Relaxed structures from a DFT study of these cases:
- tetrakis(tert-butoxo)hafnium adsorbed on a full inhibitor layer of butanethiol (bound by BuSH → C4H9S* + ½ H2; 6.1 per nm²) on bare Cu(111)
- the reaction Hf(OtBu)4 → Hf(OtBu)3* + OtBu* (Hf(OtBu)4 = tetrakis(tert-butoxo)hafnium) at a full inhibitor layer of butanethiol (bound by BuSH → C4H9S* + ½ H2; 6.1 per nm²) on bare Cu(111)
- the reaction [C4H9S]* + Hf(OtBu)4 → OtBu* + [C4H9S]Hf(OtBu)3* (Hf(OtBu)4 = tetrakis(tert-butoxo)hafnium) at a full inhibitor layer of butanethiol (bound by BuSH → C4H9S* + ½ H2; 6.1 per nm²) on bare Cu(111)
- the reaction Hf(OtBu)4 → C16H35HfO4* + H* (by C-H scission; Hf(OtBu)4 = tetrakis(tert-butoxo)hafnium) at a full inhibitor layer of butanethiol (bound by BuSH → C4H9S* + ½ H2; 6.1 per nm²) on bare Cu(111)
- tetrakis(tert-butoxo)hafnium adsorbed on a full inhibitor layer of butanethiol (bound by BuSH → C4H9S* + ½ H2; 6.1 per nm²), less one molecule per cell, on bare Cu(111)
- the reaction Hf(OtBu)4 → C16H35HfO4* + H* (by C-H scission; Hf(OtBu)4 = tetrakis(tert-butoxo)hafnium) at a full inhibitor layer of butanethiol (bound by BuSH → C4H9S* + ½ H2; 6.1 per nm²), less one molecule per cell, on bare Cu(111)
- the reaction [C4H9S]* + Hf(OtBu)4 → OtBu* + [C4H9S]Hf(OtBu)3* (Hf(OtBu)4 = tetrakis(tert-butoxo)hafnium) at a full inhibitor layer of butanethiol (bound by BuSH → C4H9S* + ½ H2; 6.1 per nm²), less one molecule per cell, on bare Cu(111)
- the reaction Hf(OtBu)4 → Hf(OtBu)3* + OtBu* (Hf(OtBu)4 = tetrakis(tert-butoxo)hafnium) at a full inhibitor layer of butanethiol (bound by BuSH → C4H9S* + ½ H2; 6.1 per nm²), less one molecule per cell, on bare Cu(111)

They can include metastable forms and reference structures, such as a clean host or a free molecule. Learned potentials proposed many of the starting structures, and made any amorphous part.

A slab (C48Cu108H108HfO4S8), relaxed in r2SCAN+rVV10 with the first 54 atoms held:
277
Lattice="13.0813 0 0 -6.5407 11.3288 0 0 0 35" pbc="T T F"
Cu 2.907 0 6
Cu 7.267 0 6
Cu 11.628 0 6
Cu 0.727 1.259 6
Cu 5.087 1.259 6
Cu 9.448 1.259 6
Cu -1.454 2.518 6
Cu 2.907 2.518 6
Cu 7.267 2.518 6
Cu 0.727 3.776 6
Cu 5.087 3.776 6
Cu 9.448 3.776 6
Cu -1.454 5.035 6
Cu 2.907 5.035 6
Cu 7.267 5.035 6
Cu -3.634 6.294 6
Cu 0.727 6.294 6
Cu 5.087 6.294 6
Cu -1.454 7.553 6
Cu 2.907 7.553 6
Cu 7.267 7.553 6
Cu -3.634 8.811 6
Cu 0.727 8.811 6
Cu 5.087 8.811 6
Cu -5.814 10.07 6
Cu -1.453 10.07 6
Cu 2.907 10.07 6
Cu 1.454 0 8.055
Cu 5.814 0 8.055
Cu 10.174 0 8.055
Cu -0.727 1.259 8.055
Cu 3.634 1.259 8.055
Cu 7.994 1.259 8.055
Cu 1.454 2.518 8.055
Cu 5.814 2.518 8.055
Cu 10.174 2.518 8.055
Cu -0.727 3.776 8.055
Cu 3.634 3.776 8.055
Cu 7.994 3.776 8.055
Cu -2.907 5.035 8.055
Cu 1.454 5.035 8.055
Cu 5.814 5.035 8.055
Cu -0.727 6.294 8.055
Cu 3.634 6.294 8.055
Cu 7.994 6.294 8.055
Cu -2.907 7.553 8.055
Cu 1.454 7.553 8.055
Cu 5.814 7.553 8.055
Cu -5.087 8.811 8.055
Cu -0.727 8.811 8.055
Cu 3.634 8.811 8.055
Cu -2.907 10.07 8.055
Cu 1.454 10.07 8.055
Cu 5.814 10.07 8.055
Cu 2.16 1.246 10.123
Cu 6.528 1.243 10.124
Cu 10.893 1.243 10.125
Cu -0.011 2.506 10.079
Cu 4.354 2.518 10.127
Cu 8.714 2.526 10.102
Cu 6.523 3.735 10.116
Cu 10.897 3.745 10.095
Cu 2.179 3.759 10.079
Cu -0.034 5.033 10.078
Cu 4.358 5.024 10.1
Cu 8.72 5.028 10.103
Cu -2.192 6.304 10.095
Cu 2.187 6.302 10.096
Cu 6.525 6.3 10.111
Cu 4.361 7.523 10.115
Cu 8.72 7.529 10.111
Cu -0.004 7.552 10.076
Cu -2.187 8.809 10.137
Cu 2.175 8.802 10.137
Cu 6.529 8.797 10.13
Cu -4.357 10.065 10.097
Cu 0.007 10.077 10.117
Cu 4.369 10.067 10.099
Cu -2.18 11.318 10.106
Cu 2.181 11.308 10.098
Cu 6.542 11.311 10.104
Cu 5.118 1.271 12.145
Cu 9.453 1.265 12.11
Cu 2.818 2.589 12.143
Cu 0.705 3.807 12.084
Cu -1.448 5.024 12.102
Cu 2.854 5.017 12.102
Cu 7.28 5.01 12.066
Cu 0.726 6.257 12.087
Cu -1.432 7.482 12.145
Cu -3.614 8.797 12.148
Cu 5.08 8.774 12.145
Cu -5.825 10.095 12.122
Cu 2.922 10.126 12.141
Cu -3.666 11.287 12.145
Cu 0.689 1.28 12.157
Cu -1.436 2.551 12.167
Cu 7.298 2.554 12.187
Cu 9.472 3.736 12.17
Cu 5.072 3.768 12.208
Cu -3.615 6.296 12.18
Cu 5.09 6.264 12.202
Cu 2.881 7.45 12.182
Cu 7.261 7.471 12.173
Cu 0.738 8.785 12.153
Cu -1.441 10.117 12.153
Cu 0.772 11.299 12.178
Cu 5.099 11.274 12.176
S 3.635 1.188 13.838
S -0.775 8.749 13.914
S 8.002 8.735 13.906
S 3.522 8.81 13.889
S 12.145 1.241 13.994
S 7.363 1.258 14.038
S 10.003 4.998 14.005
S 4.944 5.037 14.107
H -0.86 4.211 14.621
H 7.09 4.087 14.679
H 7.144 5.858 14.696
H -1.014 5.972 14.811
H 1.065 0.363 15.025
H 9.484 0.548 14.999
C -1.506 5.012 14.993
C 6.558 4.986 15.003
H 1.004 2.129 15.14
H 9.247 2.3 15.139
H 5.468 9.475 15.146
C 8.759 1.327 15.249
H 0.946 7.696 15.243
H -1.576 11.129 15.248
C 0.419 1.213 15.26
H -3.758 7.257 15.26
H 5.155 7.728 15.26
C 4.697 8.72 15.314
H -3.132 8.91 15.312
H 1.032 9.46 15.326
C 4.082 0.411 15.446
C -4.039 8.308 15.379
C 0.354 8.605 15.38
H -3.294 11.088 15.719
H 5.164 2.098 16.173
C 4.34 1.459 16.506
C -1.825 4.809 16.459
C 6.384 4.971 16.512
C 8.175 1.129 16.638
H 3.464 2.109 16.607
H 10.695 3.875 16.577
C 3.955 8.943 16.618
H -5.195 9.592 16.649
H 3.489 9.936 16.602
H 7.717 0.134 16.69
H 12.348 0.153 16.727
C -0.174 1.094 16.653
H -1.128 7.736 16.678
H 7.386 7.914 16.682
H 3.137 8.219 16.703
C -4.814 8.563 16.654
C -0.447 8.595 16.668
H -1.082 9.486 16.702
H 7.357 1.844 16.793
H -0.904 1.895 16.816
H 8.275 4.007 16.811
H 5.764 4.119 16.809
H -2.487 5.61 16.809
H 8.351 5.744 16.835
H 5.848 5.87 16.84
H 0.09 3.972 16.965
C 7.753 4.896 17.18
H -0.02 5.7 17.221
C -0.577 4.762 17.328
H 1.653 0.372 17.529
H 10.041 0.617 17.591
C 0.902 1.144 17.735
H 1.432 2.102 17.681
H 5.764 9.44 17.681
H 5.616 0.267 17.762
C 9.187 1.278 17.769
H 9.591 2.298 17.766
C 4.872 8.824 17.833
C 4.676 0.823 17.853
H -3.587 7.321 17.922
H 1.037 7.656 17.928
H 5.232 7.791 17.911
C -3.974 8.347 17.91
C 0.438 8.574 17.913
H -3.096 9.001 17.875
H 1.155 9.4 17.855
H 3.906 0.084 18.111
H 3.581 4.514 18.179
H 1.918 5.116 18.214
H 3.276 6.255 18.243
C 2.926 5.281 18.595
H 5.507 2.631 18.695
C 7.709 4.878 18.7
C -0.931 4.519 18.789
H -1.571 3.636 18.878
C 4.784 1.856 18.964
C 0.346 0.956 19.139
C 8.559 0.978 19.124
H 3.825 2.348 19.143
H 7.188 3.993 19.072
H 8.716 4.872 19.127
H 7.185 5.753 19.092
C 4.186 9.236 19.127
H 3.94 10.3 19.117
H 1.603 11.295 19.148
H 12.873 0.017 19.227
H -1.49 5.365 19.2
H 7.413 8.004 19.221
C -4.765 8.616 19.182
C -0.375 8.688 19.196
H -0.962 9.609 19.204
H -5.076 9.663 19.23
H 7.741 1.671 19.335
H -1.073 7.852 19.295
H 3.25 8.689 19.263
H -0.333 1.766 19.411
H -0.049 4.352 19.411
H 1.152 0.935 19.88
H 9.284 1.06 19.935
H 5.104 1.41 19.907
H 4.819 9.049 19.999
C 2.937 5.219 20.118
H -4.175 8.403 20.075
H 0.266 8.694 20.081
H 4.998 4.591 20.245
H 1.002 6.167 20.34
H 4.778 6.348 20.333
O 2.452 3.939 20.517
H 2.366 7.287 20.479
H -3.03 10.618 20.533
C 4.362 5.385 20.639
C 2.02 6.281 20.72
H 10.871 2.716 20.843
H -5.391 10.52 21.526
C -2.641 10.54 21.55
H -1.667 11.032 21.584
H 4.373 5.333 21.731
H 11.086 1.239 21.798
H -1.479 4.931 21.762
H 2.001 6.182 21.809
H -2.502 9.483 21.789
C 10.826 2.299 21.851
O 2.756 1.221 22.115
Hf 1.941 2.97 22.124
H 9.802 2.392 22.216
O 0.028 2.834 22.256
C -4.958 10.506 22.527
C -3.602 11.208 22.529
C -1.277 3.03 22.763
C -1.566 4.529 22.773
H -4.86 9.466 22.847
H -2.573 4.734 23.144
H -5.645 11.016 23.206
H -0.847 5.045 23.414
O 2.562 3.964 23.634
H 4.487 0.416 23.933
H 3.907 6.228 23.906
C -3.009 11.217 23.936
H 11.97 1.39 24.156
C -1.334 2.459 24.177
H 5.129 4.039 24.225
H -2.844 10.201 24.3
H 2.262 6.419 24.534
H 2.855 0.398 24.626
H 10.759 2.598 24.62
C 3.237 5.969 24.728
H -0.596 2.954 24.811
C 3.103 4.454 24.846
H 4.359 2.719 25.12
C 4.466 3.804 25.06
H 3.639 6.395 25.649
H 1.169 4.541 25.799
H 2.021 3.004 26.026
C 2.145 4.087 25.975
H 4.929 4.161 25.982
H 2.522 4.439 26.938

A slab (C32Cu108H72S8), relaxed in r2SCAN+rVV10 with the first 54 atoms held:
220
Lattice="13.0813 0 0 -6.5407 11.3288 0 0 0 27.5" pbc="T T F"
Cu 2.907 0 6
Cu 7.267 0 6
Cu 11.628 0 6
Cu 0.727 1.259 6
Cu 5.087 1.259 6
Cu 9.448 1.259 6
Cu -1.454 2.518 6
Cu 2.907 2.518 6
Cu 7.267 2.518 6
Cu 0.727 3.776 6
Cu 5.087 3.776 6
Cu 9.448 3.776 6
Cu -1.454 5.035 6
Cu 2.907 5.035 6
Cu 7.267 5.035 6
Cu -3.634 6.294 6
Cu 0.727 6.294 6
Cu 5.087 6.294 6
Cu -1.454 7.553 6
Cu 2.907 7.553 6
Cu 7.267 7.553 6
Cu -3.634 8.811 6
Cu 0.727 8.811 6
Cu 5.087 8.811 6
Cu -5.814 10.07 6
Cu -1.453 10.07 6
Cu 2.907 10.07 6
Cu 1.454 0 8.055
Cu 5.814 0 8.055
Cu 10.174 0 8.055
Cu -0.727 1.259 8.055
Cu 3.634 1.259 8.055
Cu 7.994 1.259 8.055
Cu 1.454 2.518 8.055
Cu 5.814 2.518 8.055
Cu 10.174 2.518 8.055
Cu -0.727 3.776 8.055
Cu 3.634 3.776 8.055
Cu 7.994 3.776 8.055
Cu -2.907 5.035 8.055
Cu 1.454 5.035 8.055
Cu 5.814 5.035 8.055
Cu -0.727 6.294 8.055
Cu 3.634 6.294 8.055
Cu 7.994 6.294 8.055
Cu -2.907 7.553 8.055
Cu 1.454 7.553 8.055
Cu 5.814 7.553 8.055
Cu -5.087 8.811 8.055
Cu -0.727 8.811 8.055
Cu 3.634 8.811 8.055
Cu -2.907 10.07 8.055
Cu 1.454 10.07 8.055
Cu 5.814 10.07 8.055
Cu 2.172 1.247 10.138
Cu 6.53 1.246 10.134
Cu 10.888 1.245 10.137
Cu -0.008 2.503 10.074
Cu 4.359 2.524 10.114
Cu 8.719 2.524 10.106
Cu 2.185 3.749 10.093
Cu 6.525 3.746 10.105
Cu 10.891 3.747 10.1
Cu -0.033 5.024 10.08
Cu 4.356 5.025 10.102
Cu 8.719 5.025 10.108
Cu -2.192 6.302 10.098
Cu 2.184 6.301 10.091
Cu 6.523 6.303 10.104
Cu -0.007 7.545 10.075
Cu 4.358 7.524 10.116
Cu 8.721 7.525 10.107
Cu -2.192 8.805 10.136
Cu 2.172 8.803 10.139
Cu 6.531 8.805 10.134
Cu -4.359 10.064 10.093
Cu 0.004 10.064 10.1
Cu 4.364 10.066 10.094
Cu -2.175 11.314 10.094
Cu 2.183 11.316 10.093
Cu 6.545 11.312 10.103
Cu 5.088 1.277 12.144
Cu 9.455 1.271 12.148
Cu -1.434 2.568 12.148
Cu 0.724 3.803 12.087
Cu -1.447 5.027 12.108
Cu 2.863 5.029 12.099
Cu 7.276 5.027 12.071
Cu 0.725 6.25 12.087
Cu -1.431 7.484 12.148
Cu -3.625 8.786 12.149
Cu 5.089 8.778 12.144
Cu -5.806 10.117 12.144
Cu -1.44 10.116 12.147
Cu 2.91 10.118 12.133
Cu -3.624 11.265 12.131
Cu 0.735 11.263 12.138
Cu 5.096 11.264 12.147
Cu 0.729 1.288 12.153
Cu 2.877 2.601 12.184
Cu 7.269 2.583 12.161
Cu 5.092 3.778 12.202
Cu 9.47 3.76 12.192
Cu -3.611 6.296 12.194
Cu 5.09 6.277 12.205
Cu 2.873 7.455 12.185
Cu 7.268 7.471 12.155
Cu 0.726 8.766 12.153
S 3.552 1.24 13.883
S 12.281 1.247 13.912
S 7.917 1.257 13.895
S -0.814 8.806 13.917
S 3.557 8.815 13.882
S 7.924 8.791 13.894
S 4.981 5.023 14.105
S 9.949 5.025 14.061
H -0.976 4.119 14.703
H -0.95 5.893 14.674
H 7.114 4.119 14.819
H 7.146 5.888 14.778
C -1.527 5.019 14.99
C 6.551 5.02 15.078
H 5.225 2.283 15.237
H -3.321 9.555 15.249
H 1.026 9.63 15.236
H 5.383 9.583 15.242
H 1.025 0.437 15.261
H 5.388 0.516 15.255
H 9.77 0.536 15.251
C 4.679 1.342 15.344
H 0.924 2.201 15.299
H 9.576 2.3 15.278
H -3.495 7.791 15.303
H 5.249 7.814 15.251
H 0.918 7.867 15.306
C 4.687 8.747 15.344
C 0.339 1.28 15.372
C 9.045 1.346 15.358
C -4.038 8.738 15.366
C 0.337 8.791 15.368
C -1.771 5.048 16.487
H 3.282 0.368 16.649
C 8.246 1.24 16.643
C 3.881 1.287 16.631
C 6.242 5.059 16.563
C 3.887 8.812 16.63
C -4.839 8.855 16.648
H 3.281 9.726 16.633
H -5.392 9.802 16.646
H -1.038 9.825 16.646
H 7.697 0.29 16.654
H 12.024 0.282 16.654
C -0.465 1.205 16.656
H 7.486 2.029 16.668
H 11.892 2.028 16.684
H 3.169 2.121 16.653
H -2.361 5.936 16.749
H 3.182 7.973 16.661
H -1.187 8.081 16.705
H 7.486 8.063 16.682
C -0.456 8.896 16.657
H -2.376 4.182 16.782
H 5.606 4.205 16.827
H 5.648 5.953 16.789
H 0.141 5.915 16.947
H 0.126 4.167 16.983
H 8.102 4.163 17.172
H 8.128 5.907 17.157
C -0.457 5.052 17.261
C 7.503 5.047 17.42
H 1.168 0.46 17.844
H 5.5 0.524 17.826
H 9.901 0.556 17.838
H -3.186 9.557 17.832
H 1.2 9.638 17.816
H 5.503 9.6 17.814
C 0.411 1.249 17.904
C 4.77 1.339 17.87
C 9.131 1.334 17.882
H 0.966 2.193 17.923
H 5.357 2.263 17.856
H 9.669 2.289 17.868
H -3.413 7.823 17.883
H 0.971 7.91 17.932
H 5.361 7.861 17.878
C -3.954 8.777 17.887
C 4.774 8.785 17.872
C 0.431 8.863 17.899
C -0.668 5.086 18.768
C 7.186 5.064 18.909
H -1.241 4.217 19.1
H -1.226 5.978 19.061
H 12.167 0.136 19.217
H 3.404 0.325 19.22
H 7.813 0.254 19.227
C -0.391 1.095 19.19
C 8.343 1.209 19.179
C 3.976 1.256 19.167
H 3.266 2.082 19.244
H 6.588 4.192 19.19
H 6.605 5.951 19.176
C -4.736 8.917 19.186
C 3.978 8.895 19.165
C -0.356 9.056 19.188
H 3.405 9.826 19.199
H -5.263 9.874 19.231
H -0.868 10.022 19.197
H 11.935 1.88 19.277
H 7.596 2.003 19.26
H 0.279 5.089 19.311
H 3.268 8.07 19.259
H 7.597 8.126 19.278
H -1.119 8.283 19.303
H 8.092 5.06 19.519
H 4.632 1.294 20.04
H 4.632 8.875 20.039
H 0.252 1.15 20.071
H 8.996 1.273 20.052
H -4.078 8.857 20.055
H 0.296 9.016 20.063

A slab (C48Cu108H108HfO4S8), relaxed in r2SCAN+rVV10 with the first 54 atoms held:
277
Lattice="13.0813 0 0 -6.5407 11.3288 0 0 0 35" pbc="T T F"
Cu 2.907 0 6
Cu 7.267 0 6
Cu 11.628 0 6
Cu 0.727 1.259 6
Cu 5.087 1.259 6
Cu 9.448 1.259 6
Cu -1.454 2.518 6
Cu 2.907 2.518 6
Cu 7.267 2.518 6
Cu 0.727 3.776 6
Cu 5.087 3.776 6
Cu 9.448 3.776 6
Cu -1.454 5.035 6
Cu 2.907 5.035 6
Cu 7.267 5.035 6
Cu -3.634 6.294 6
Cu 0.727 6.294 6
Cu 5.087 6.294 6
Cu -1.454 7.553 6
Cu 2.907 7.553 6
Cu 7.267 7.553 6
Cu -3.634 8.811 6
Cu 0.727 8.811 6
Cu 5.087 8.811 6
Cu -5.814 10.07 6
Cu -1.453 10.07 6
Cu 2.907 10.07 6
Cu 1.454 0 8.055
Cu 5.814 0 8.055
Cu 10.174 0 8.055
Cu -0.727 1.259 8.055
Cu 3.634 1.259 8.055
Cu 7.994 1.259 8.055
Cu 1.454 2.518 8.055
Cu 5.814 2.518 8.055
Cu 10.174 2.518 8.055
Cu -0.727 3.776 8.055
Cu 3.634 3.776 8.055
Cu 7.994 3.776 8.055
Cu -2.907 5.035 8.055
Cu 1.454 5.035 8.055
Cu 5.814 5.035 8.055
Cu -0.727 6.294 8.055
Cu 3.634 6.294 8.055
Cu 7.994 6.294 8.055
Cu -2.907 7.553 8.055
Cu 1.454 7.553 8.055
Cu 5.814 7.553 8.055
Cu -5.087 8.811 8.055
Cu -0.727 8.811 8.055
Cu 3.634 8.811 8.055
Cu -2.907 10.07 8.055
Cu 1.454 10.07 8.055
Cu 5.814 10.07 8.055
Cu 0.007 0.003 10.093
Cu 6.548 1.241 10.1
Cu 10.887 1.247 10.124
Cu 2.172 1.268 10.113
Cu 0.015 2.524 10.1
Cu 4.334 2.531 10.088
Cu 8.71 2.519 10.09
Cu 2.183 3.743 10.107
Cu 6.498 3.745 10.129
Cu 10.89 3.753 10.085
Cu -0.035 5.019 10.102
Cu 4.327 5.014 10.138
Cu 8.716 5.031 10.1
Cu -2.189 6.298 10.1
Cu 2.186 6.278 10.103
Cu 6.529 6.312 10.104
Cu 0.008 7.513 10.106
Cu 4.359 7.525 10.104
Cu 8.721 7.548 10.11
Cu -2.185 8.799 10.136
Cu 2.166 8.791 10.137
Cu 6.528 8.811 10.128
Cu -4.349 10.084 10.112
Cu 0.004 10.055 10.099
Cu 4.367 10.067 10.098
Cu -2.18 11.308 10.084
Cu 2.188 11.3 10.086
Cu 5.127 1.276 12.042
Cu 0.767 1.294 12.141
Cu 9.452 1.256 12.128
Cu -1.432 2.562 12.118
Cu 9.445 3.716 12.137
Cu 0.717 3.794 12.144
Cu -1.483 5.023 12.144
Cu 7.269 5.024 12.065
Cu 5.087 8.778 12.149
Cu -5.806 10.127 12.105
Cu 2.904 10.109 12.132
Cu 0.743 11.26 12.128
Cu 2.925 0.036 12.157
Cu 7.255 2.581 12.163
Cu 2.849 4.984 12.183
Cu 0.733 6.222 12.172
Cu -3.644 6.339 12.158
Cu 5.107 6.255 12.159
Cu -1.422 7.468 12.155
Cu 2.891 7.458 12.159
Cu 7.251 7.511 12.189
Cu -3.593 8.84 12.164
Cu 0.716 8.755 12.165
Cu -1.437 10.133 12.151
Cu 5.092 11.264 12.152
Cu 5.001 3.717 12.259
H 1.493 4.945 13.22
S 3.455 1.844 13.439
S 7.925 1.246 13.891
S 12.34 1.219 13.876
S 10.047 4.969 13.92
S -5.032 8.747 13.915
S -0.911 8.79 13.924
S 3.531 8.821 13.879
S 4.885 5.141 14.118
H 5.411 1.278 14.717
H 7.213 4.975 14.713
C 4.388 1.544 14.996
H -1.219 3.9 15.114
Cu 2.951 4.758 15.062
H -1.064 5.667 15.139
H 9.81 0.464 15.17
H 9.672 2.231 15.214
C 6.295 4.704 15.244
H 1.03 8.007 15.153
H 5.367 9.651 15.199
H -5.707 11.286 15.181
C 0.356 0.928 15.337
C 9.115 1.295 15.309
H 1.121 1.705 15.297
H 6.287 3.616 15.34
C -1.763 4.837 15.268
H 5.209 7.884 15.3
H -3.219 8.009 15.316
C 4.661 8.829 15.341
H 8.483 6.904 15.383
C -4.305 7.954 15.423
C 0.247 8.735 15.372
H 0.707 9.727 15.416
H -2.848 10.887 15.445
H 4.41 2.527 15.476
C 3.835 0.519 15.955
H 2.858 0.835 16.329
H 1.179 3.496 16.362
C 1.702 4.447 16.527
H 0.929 5.226 16.493
H 6.576 6.404 16.545
H 7.806 0.248 16.636
H 11.858 0.21 16.598
C -0.452 0.988 16.617
C 8.343 1.202 16.609
H 7.575 1.982 16.628
H 9.812 4.104 16.591
C -2.497 4.882 16.596
C 6.174 5.387 16.599
H -0.773 7.329 16.636
H 3.101 8.163 16.638
C -0.516 8.394 16.642
C 3.846 8.964 16.614
H 3.283 9.905 16.592
H -0.983 1.944 16.666
H -3.031 5.834 16.668
C -4.802 8.641 16.679
H 7.186 8.666 16.674
H -1.465 8.939 16.658
H -4.472 9.684 16.679
H 5.114 5.496 16.842
H -0.85 11.145 16.754
C 4.82 0.37 17.113
H 4.264 3.701 17.313
H 5.195 1.361 17.397
H 7.935 4.561 17.543
H 3.433 6.259 17.594
H 6.502 3.568 17.683
C 6.856 4.604 17.72
H 9.968 0.522 17.842
H 1.19 1.61 17.846
H 9.776 2.256 17.832
H 3.121 2.442 17.781
H -1.095 3.745 17.782
C -1.61 4.708 17.819
H -0.805 5.446 17.808
H 1.299 8.352 17.794
H 5.495 9.663 17.81
H -5.593 11.197 17.809
C 0.424 0.828 17.856
C 9.215 1.315 17.853
C 2.316 4.43 17.928
H 8.467 6.887 17.903
C -4.315 7.938 17.944
H 5.219 7.936 17.91
C 0.281 8.732 17.9
C 4.707 8.905 17.872
C 3.474 3.445 18.018
H -3.219 7.927 17.954
H 0.378 9.82 17.974
H -2.722 10.045 18.081
C 2.753 5.83 18.331
C -2.319 11.026 18.331
H 1.869 6.467 18.395
H 3.406 0.297 18.745
O 1.36 4.005 18.946
H 3.901 3.423 19.027
C 8.39 1.228 19.13
C -2.396 4.833 19.118
C 6.569 5.171 19.104
H -1.575 10.884 19.119
H 11.953 0.159 19.228
H 7.811 0.301 19.16
C -0.356 0.93 19.157
H -0.851 1.901 19.244
H 7.681 2.058 19.198
H 9.866 4.108 19.157
H -2.838 5.828 19.218
H 6.879 6.214 19.187
H -0.27 7.088 19.213
C -0.341 8.179 19.177
C -4.842 8.569 19.227
C 3.904 9.104 19.151
H 3.386 10.067 19.151
H 5.5 5.128 19.323
H 3.241 5.825 19.309
H 3.148 8.325 19.257
H -1.398 8.443 19.253
H 7.148 8.525 19.267
H -4.558 9.62 19.303
H 7.094 4.609 19.88
H 0.307 0.81 20.02
H 9.024 1.255 20.019
H -1.752 4.655 19.98
H 4.545 9.071 20.035
H -4.455 8.055 20.109
H 0.161 8.572 20.063
H 4.962 1.517 20.279
Hf 1.486 3.608 20.851
H -3.109 10.873 20.923
H 2.077 7.512 20.991
O 2.548 2.023 21.206
H 10.279 2.761 21.221
H 4.432 6.627 21.182
C 4.93 1.833 21.321
H 5.048 2.92 21.356
O -0.292 3.444 21.593
H 11.208 1.316 21.651
H 5.772 1.378 21.849
O 2.397 5.031 21.751
C -3.134 11.251 21.944
C 3.6 1.436 21.96
C 10.778 2.242 22.04
C 1.943 7.347 22.059
C 4.269 6.415 22.24
H 0.886 7.147 22.247
H -2.316 4.964 22.342
H -4.101 10.994 22.381
H 4.855 5.533 22.509
C 2.789 6.161 22.508
H -2.35 10.752 22.518
C -1.209 3.13 22.626
H 2.227 8.258 22.592
H 10.031 1.988 22.797
H 4.633 7.265 22.822
C -1.802 4.436 23.146
H 0.003 1.493 23.342
C 3.534 1.959 23.392
H 3.635 3.046 23.392
H -1.009 5.081 23.53
C -0.465 2.397 23.739
H 2.578 1.697 23.85
H 4.337 1.536 24
H 10.564 4.249 23.951
C 2.549 5.866 23.986
H 0.315 3.038 24.157
H 1.496 5.628 24.153
H 3.151 5.018 24.312
H -1.144 2.112 24.546
H 2.81 6.73 24.6
